Relaxed surfaces of Pd5PbBi (I4/mmm)

Miller indices refer to the conventional cell with roughly a = 4.1 Å, c = 30.2 Å. A slab's termination, or an adsorbate's site, needn't be the most stable one. Unless it was free, the lattice is the bulk crystal's, which may come from another functional.

A (001) slab (2 Bi, 2 Pb and 10 Pd atoms), relaxed in RPBE:
14
Lattice="4.1538 0 0 0 4.1538 0 0 0 27.1393" pbc="T T F"
Bi 0 0 7.244
Pd 2.077 2.077 7.465
Pd 2.077 0 9.41
Pd 0 2.077 9.41
Pb 0 0 11.494
Pd 2.077 2.077 11.503
Pd 2.077 0 13.57
Pd 0 2.077 13.57
Pb 0 0 15.645
Pd 2.077 2.077 15.636
Pd 2.077 0 17.729
Pd 0 2.077 17.729
Pd 2.077 2.077 19.675
Bi 0 0 19.895

A (001) slab with O added as an adsorbate (4 Bi, 1 O, 4 Pb and 20 Pd atoms), relaxed in RPBE with the first 20 atoms held:
29
Lattice="4.1538 4.1538 0 -4.1538 4.1538 0 0 0 27.1393" pbc="T T F"
Bi 0 0 5.994
Bi 0 4.154 5.994
Pd -2.077 2.077 6.215
Pd 2.077 2.077 6.215
Pd 0 2.077 8.16
Pd -2.077 4.154 8.16
Pd 2.077 4.154 8.16
Pd 0 6.231 8.16
Pb 0 0 10.244
Pb 0 4.154 10.244
Pd -2.077 2.077 10.253
Pd 2.077 2.077 10.253
Pd 0 2.077 12.32
Pd -2.077 4.154 12.32
Pd 2.077 4.154 12.32
Pd 0 6.231 12.32
Pb 0 0 14.395
Pd -2.077 2.077 14.386
Pd 2.077 2.077 14.386
Pb 0 4.154 14.395
Pd 2.067 4.14 16.422
Pd -0.014 6.221 16.422
Pd 0.008 2.041 16.546
Pd -2.113 4.161 16.546
Pd 2.227 2.227 18.449
Pd 1.999 6.153 18.376
Bi -0.047 4.107 18.565
Bi 0.067 0.067 18.794
O 1.27 1.27 20.039

A (001) slab with O added as an adsorbate (4 Bi, 1 O, 4 Pb and 20 Pd atoms), relaxed in RPBE with the first 20 atoms held:
29
Lattice="4.1538 4.1538 0 -4.1538 4.1538 0 0 0 27.1393" pbc="T T F"
Bi 0 0 5.994
Bi 0 4.154 5.994
Pd -2.077 2.077 6.215
Pd 2.077 2.077 6.215
Pd 0 2.077 8.16
Pd -2.077 4.154 8.16
Pd 2.077 4.154 8.16
Pd 0 6.231 8.16
Pb 0 0 10.244
Pb 0 4.154 10.244
Pd -2.077 2.077 10.253
Pd 2.077 2.077 10.253
Pd 0 2.077 12.32
Pd -2.077 4.154 12.32
Pd 2.077 4.154 12.32
Pd 0 6.231 12.32
Pb 0 0 14.395
Pd -2.077 2.077 14.386
Pd 2.077 2.077 14.386
Pb 0 4.154 14.395
Pd 2.077 4.199 16.345
Pd -2.077 4.099 16.522
Pd 0.065 2.059 16.566
Pd -0.065 6.213 16.566
Pd 2.077 6.06 18.396
Pd 2.077 2.73 18.588
Bi -3.848 4.282 18.729
Bi -0.306 4.282 18.729
O -2.077 5.177 19.922

A (001) slab with O added as an adsorbate (4 Bi, 1 O, 4 Pb and 20 Pd atoms), relaxed in RPBE with the first 20 atoms held:
29
Lattice="4.1538 4.1538 0 -4.1538 4.1538 0 0 0 27.1393" pbc="T T F"
Bi 0 0 5.994
Bi 0 4.154 5.994
Pd -2.077 2.077 6.215
Pd 2.077 2.077 6.215
Pd 0 2.077 8.16
Pd -2.077 4.154 8.16
Pd 2.077 4.154 8.16
Pd 0 6.231 8.16
Pb 0 0 10.244
Pb 0 4.154 10.244
Pd -2.077 2.077 10.253
Pd 2.077 2.077 10.253
Pd 0 2.077 12.32
Pd -2.077 4.154 12.32
Pd 2.077 4.154 12.32
Pd 0 6.231 12.32
Pb 0 0 14.395
Pd -2.077 2.077 14.386
Pd 2.077 2.077 14.386
Pb 0 4.154 14.395
Pd 0 2.077 16.421
Pd -2.077 4.154 16.487
Pd 2.077 4.154 16.487
Pd 0 6.231 16.502
Pd -2.006 2.077 18.42
Pd 2.006 2.077 18.42
Bi 0 4.255 18.647
Bi 0 8.206 18.647
O 0 2.077 19.622

A (001) slab with OH added as an adsorbate (4 Bi, 1 H, 1 O, 4 Pb and 20 Pd atoms), relaxed in RPBE with the first 20 atoms held:
30
Lattice="4.1538 4.1538 0 -4.1538 4.1538 0 0 0 27.1393" pbc="T T F"
Bi 0 0 5.994
Bi 0 4.154 5.994
Pd -2.077 2.077 6.215
Pd 2.077 2.077 6.215
Pd 0 2.077 8.16
Pd -2.077 4.154 8.16
Pd 2.077 4.154 8.16
Pd 0 6.231 8.16
Pb 0 0 10.244
Pb 0 4.154 10.244
Pd -2.077 2.077 10.253
Pd 2.077 2.077 10.253
Pd 0 2.077 12.32
Pd -2.077 4.154 12.32
Pd 2.077 4.154 12.32
Pd 0 6.231 12.32
Pb 0 0 14.395
Pd -2.077 2.077 14.386
Pd 2.077 2.077 14.386
Pb 0 4.154 14.395
Pd 2.079 4.139 16.443
Pd 0.018 2.076 16.501
Pd -2.089 4.179 16.524
Pd -0.011 6.227 16.451
Pd 2.071 6.2 18.374
Pd 2.172 2.227 18.523
Bi 0.019 4.171 18.548
Bi -4.111 4.18 18.659
O -2.74 5.308 20.326
H 0.882 1.764 20.866

A (001) slab with OH added as an adsorbate (4 Bi, 1 H, 1 O, 4 Pb and 20 Pd atoms), relaxed in RPBE with the first 20 atoms held:
30
Lattice="4.1538 4.1538 0 -4.1538 4.1538 0 0 0 27.1393" pbc="T T F"
Bi 0 0 5.994
Bi 0 4.154 5.994
Pd -2.077 2.077 6.215
Pd 2.077 2.077 6.215
Pd 0 2.077 8.16
Pd -2.077 4.154 8.16
Pd 2.077 4.154 8.16
Pd 0 6.231 8.16
Pb 0 0 10.244
Pb 0 4.154 10.244
Pd -2.077 2.077 10.253
Pd 2.077 2.077 10.253
Pd 0 2.077 12.32
Pd -2.077 4.154 12.32
Pd 2.077 4.154 12.32
Pd 0 6.231 12.32
Pb 0 0 14.395
Pd -2.077 2.077 14.386
Pd 2.077 2.077 14.386
Pb 0 4.154 14.395
Pd 0.004 2.078 16.471
Pd 2.077 4.13 16.462
Pd -2.077 4.185 16.529
Pd -0.004 6.232 16.471
Pd 2.077 6.187 18.375
Pd 2.077 2.217 18.515
Bi 0.004 4.133 18.608
Bi -0.004 8.287 18.608
O -2.077 5.108 20.286
H -2.077 5.678 21.076
